Relaxed structures: V3C

Films of V3C with (010) faces were cut to different thicknesses. Each has the bulk's composition, and bare surfaces. The in-plane lattice was held at the bulk's, and all atoms relaxed.

The (010) surface of V3C (Pnma), 6.5 Å film, relaxed in r2SCAN:
16
Lattice="4.8418 0 0 0 5.4661 0 0 0 18.7677" pbc="T T F"
V 0.924 2.23 6.669
V 1.497 4.963 6.669
V 3.216 2.59 7.618
V 4.047 5.323 7.618
C 2.276 0.812 7.888
C 0.145 3.545 7.888
V 0.707 1.668 8.883
V 1.714 4.401 8.883
V 3.128 1.065 9.884
V 4.135 3.798 9.884
C 4.697 1.921 10.88
C 2.566 4.654 10.88
V 0.795 0.143 11.149
V 1.626 2.876 11.149
V 3.345 0.503 12.099
V 3.918 3.236 12.099

The (010) surface of V3C (Pnma), 6.5 Å film, relaxed in PBEsol:
16
Lattice="4.7855 0 0 0 5.4514 0 0 0 18.7677" pbc="T T F"
V 0.919 2.183 6.668
V 1.474 4.909 6.668
V 3.198 2.555 7.593
V 3.98 5.28 7.593
C 2.22 0.803 7.896
C 0.173 3.528 7.896
V 0.721 1.719 8.931
V 1.672 4.445 8.931
V 3.113 1.007 9.837
V 4.065 3.733 9.837
C 4.613 1.923 10.872
C 2.565 4.649 10.872
V 0.805 0.171 11.174
V 1.588 2.897 11.174
V 3.312 0.543 12.099
V 3.866 3.268 12.099

The (010) surface of V3C (Pnma), 6.5 Å film, relaxed in r2SCAN+rVV10:
16
Lattice="4.8266 0 0 0 5.4563 0 0 0 18.7677" pbc="T T F"
V 0.914 2.214 6.665
V 1.5 4.942 6.665
V 3.205 2.584 7.615
V 4.035 5.312 7.615
C 2.265 0.807 7.888
C 0.148 3.535 7.888
V 0.702 1.665 8.888
V 1.711 4.393 8.888
V 3.115 1.063 9.879
V 4.125 3.792 9.879
C 4.678 1.921 10.879
C 2.562 4.65 10.879
V 0.792 0.144 11.152
V 1.621 2.872 11.152
V 3.327 0.515 12.102
V 3.913 3.243 12.102

The (010) surface of V3C (Pnma), 13.1 Å film, relaxed in r2SCAN:
32
Lattice="4.8418 0 0 0 5.4661 0 0 0 25.3122" pbc="T T F"
V 0.843 2.094 6.642
V 1.578 4.827 6.642
V 3.196 2.618 7.616
V 4.067 5.351 7.616
C 2.244 0.801 7.818
C 0.177 3.534 7.818
V 0.728 1.725 8.917
V 1.693 4.458 8.917
V 3.163 0.963 9.758
V 4.1 3.696 9.758
V 0.783 0.165 11.036
C 4.592 2.004 11.005
V 1.638 2.898 11.036
C 2.67 4.737 11.005
V 3.197 0.945 12.265
V 4.065 3.678 12.265
V 0.776 1.788 13.047
V 1.645 4.521 13.047
C 2.171 0.729 14.307
V 3.204 2.568 14.276
C 0.25 3.462 14.307
V 4.059 5.301 14.276
V 0.742 1.77 15.554
V 1.679 4.503 15.554
V 3.149 1.008 16.395
V 4.114 3.741 16.395
C 4.665 1.932 17.494
C 2.598 4.665 17.494
V 0.775 0.115 17.696
V 1.646 2.848 17.696
V 3.264 0.639 18.67
V 3.999 3.372 18.67

The (010) surface of V3C (Pnma), 13.1 Å film, relaxed in PBEsol:
32
Lattice="4.7855 0 0 0 5.4514 0 0 0 25.3122" pbc="T T F"
V 0.767 1.889 6.661
V 1.626 4.614 6.661
V 3.146 2.579 7.622
V 4.033 5.305 7.622
C 2.176 0.738 7.834
C 0.217 3.464 7.834
V 0.727 1.736 8.972
V 1.666 4.462 8.972
V 3.131 0.948 9.755
V 4.047 3.673 9.755
V 0.753 0.158 11.048
C 4.529 2 11.015
V 1.639 2.883 11.048
C 2.649 4.725 11.015
V 3.149 0.946 12.269
V 4.029 3.671 12.269
V 0.756 1.78 13.044
V 1.637 4.506 13.044
C 2.136 0.726 14.297
V 3.146 2.568 14.264
C 0.256 3.452 14.297
V 4.032 5.294 14.264
V 0.738 1.778 15.557
V 1.654 4.504 15.557
V 3.119 0.99 16.34
V 4.059 3.715 16.34
C 4.569 1.988 17.478
C 2.609 4.714 17.478
V 0.753 0.147 17.69
V 1.64 2.873 17.69
V 3.159 0.837 18.651
V 4.019 3.563 18.651

The (010) surface of V3C (Pnma), 13.1 Å film, relaxed in r2SCAN+rVV10:
32
Lattice="4.8266 0 0 0 5.4563 0 0 0 25.3122" pbc="T T F"
V 0.801 2.002 6.641
V 1.612 4.73 6.641
V 3.173 2.605 7.619
V 4.067 5.333 7.619
C 2.221 0.77 7.812
C 0.192 3.499 7.812
V 0.711 1.715 8.934
V 1.702 4.443 8.934
V 3.14 0.967 9.755
V 4.1 3.696 9.755
V 0.773 0.159 11.043
C 4.571 2.002 11.007
V 1.64 2.887 11.043
C 2.669 4.731 11.007
V 3.183 0.945 12.268
V 4.057 3.673 12.268
V 0.769 1.783 13.044
V 1.644 4.512 13.044
C 2.158 0.726 14.306
V 3.187 2.569 14.27
C 0.256 3.454 14.306
V 4.053 5.297 14.27
V 0.727 1.761 15.558
V 1.686 4.489 15.558
V 3.125 1.013 16.378
V 4.115 3.741 16.378
C 4.635 1.958 17.5
C 2.605 4.686 17.5
V 0.759 0.123 17.693
V 1.654 2.852 17.693
V 3.215 0.726 18.672
V 4.025 3.454 18.672

The (010) surface of V3C (Pnma), 16.4 Å film, relaxed in r2SCAN:
40
Lattice="4.8418 0 0 0 5.4661 0 0 0 28.5844" pbc="T T F"
V 0.848 2.067 6.634
V 1.573 4.8 6.634
V 3.197 2.578 7.609
V 4.065 5.311 7.609
C 2.244 0.765 7.812
C 0.177 3.498 7.812
V 0.731 1.69 8.907
V 1.69 4.423 8.907
V 3.165 0.923 9.75
V 4.097 3.656 9.75
V 0.78 0.124 11.021
C 4.594 1.965 10.999
V 1.641 2.857 11.021
C 2.669 4.698 10.999
V 3.183 0.912 12.255
V 4.08 3.645 12.255
V 0.764 1.725 13.035
V 1.657 4.458 13.035
C 2.17 0.681 14.292
V 3.209 2.515 14.292
C 0.251 3.414 14.292
V 4.054 5.248 14.292
V 0.764 1.725 15.549
V 1.657 4.458 15.549
V 3.183 0.912 16.33
V 4.08 3.645 16.33
V 0.78 0.124 17.563
C 4.594 1.965 17.585
V 1.641 2.857 17.563
C 2.669 4.698 17.585
V 3.165 0.923 18.834
V 4.097 3.656 18.834
V 0.731 1.69 19.677
V 1.69 4.423 19.677
C 2.244 0.765 20.772
C 0.177 3.498 20.772
V 3.197 2.578 20.976
V 4.065 5.311 20.976
V 0.848 2.067 21.951
V 1.573 4.8 21.951

The (010) surface of V3C (Pnma), 16.4 Å film, relaxed in PBEsol:
40
Lattice="4.7855 0 0 0 5.4514 0 0 0 28.5844" pbc="T T F"
V 0.768 1.883 6.659
V 1.625 4.609 6.659
V 3.146 2.571 7.623
V 4.032 5.297 7.623
C 2.175 0.731 7.836
C 0.217 3.457 7.836
V 0.726 1.729 8.973
V 1.667 4.455 8.973
V 3.13 0.941 9.757
V 4.048 3.666 9.757
V 0.754 0.148 11.043
C 4.531 1.99 11.017
V 1.639 2.874 11.043
C 2.647 4.716 11.017
V 3.145 0.935 12.269
V 4.033 3.66 12.269
V 0.756 1.755 13.045
V 1.637 4.481 13.045
C 2.148 0.708 14.292
V 3.155 2.54 14.292
C 0.245 3.434 14.292
V 4.023 5.266 14.292
V 0.756 1.755 15.539
V 1.637 4.481 15.539
V 3.145 0.935 16.315
V 4.033 3.66 16.315
V 0.754 0.148 17.541
V 1.639 2.874 17.541
C 4.531 1.99 17.567
C 2.647 4.716 17.567
V 3.13 0.941 18.828
V 4.048 3.666 18.828
V 0.726 1.729 19.612
V 1.667 4.455 19.612
C 2.175 0.731 20.748
C 0.217 3.457 20.748
V 3.146 2.571 20.961
V 4.032 5.297 20.961
V 0.768 1.883 21.926
V 1.625 4.609 21.926

The (010) surface of V3C (Pnma), 16.4 Å film, relaxed in r2SCAN+rVV10:
40
Lattice="4.8266 0 0 0 5.4563 0 0 0 28.5844" pbc="T T F"
V 0.811 1.999 6.633
V 1.602 4.727 6.633
V 3.176 2.581 7.612
V 4.064 5.309 7.612
C 2.224 0.752 7.809
C 0.189 3.481 7.809
V 0.717 1.695 8.924
V 1.696 4.423 8.924
V 3.146 0.936 9.749
V 4.094 3.664 9.749
V 0.772 0.128 11.028
C 4.573 1.973 11.002
V 1.642 2.857 11.028
C 2.667 4.701 11.002
V 3.169 0.922 12.26
V 4.071 3.65 12.26
V 0.757 1.73 13.035
V 1.656 4.458 13.035
C 2.16 0.687 14.292
V 3.193 2.521 14.292
C 0.254 3.415 14.292
V 4.046 5.249 14.292
V 0.757 1.73 15.549
V 1.656 4.458 15.549
V 3.169 0.922 16.324
V 4.071 3.65 16.324
V 0.772 0.128 17.557
C 4.573 1.973 17.582
V 1.642 2.857 17.557
C 2.667 4.701 17.582
V 3.146 0.936 18.835
V 4.094 3.664 18.835
V 0.717 1.695 19.661
V 1.696 4.423 19.661
C 2.224 0.752 20.775
C 0.189 3.481 20.775
V 3.176 2.581 20.972
V 4.064 5.309 20.972
V 0.811 1.999 21.951
V 1.602 4.727 21.951
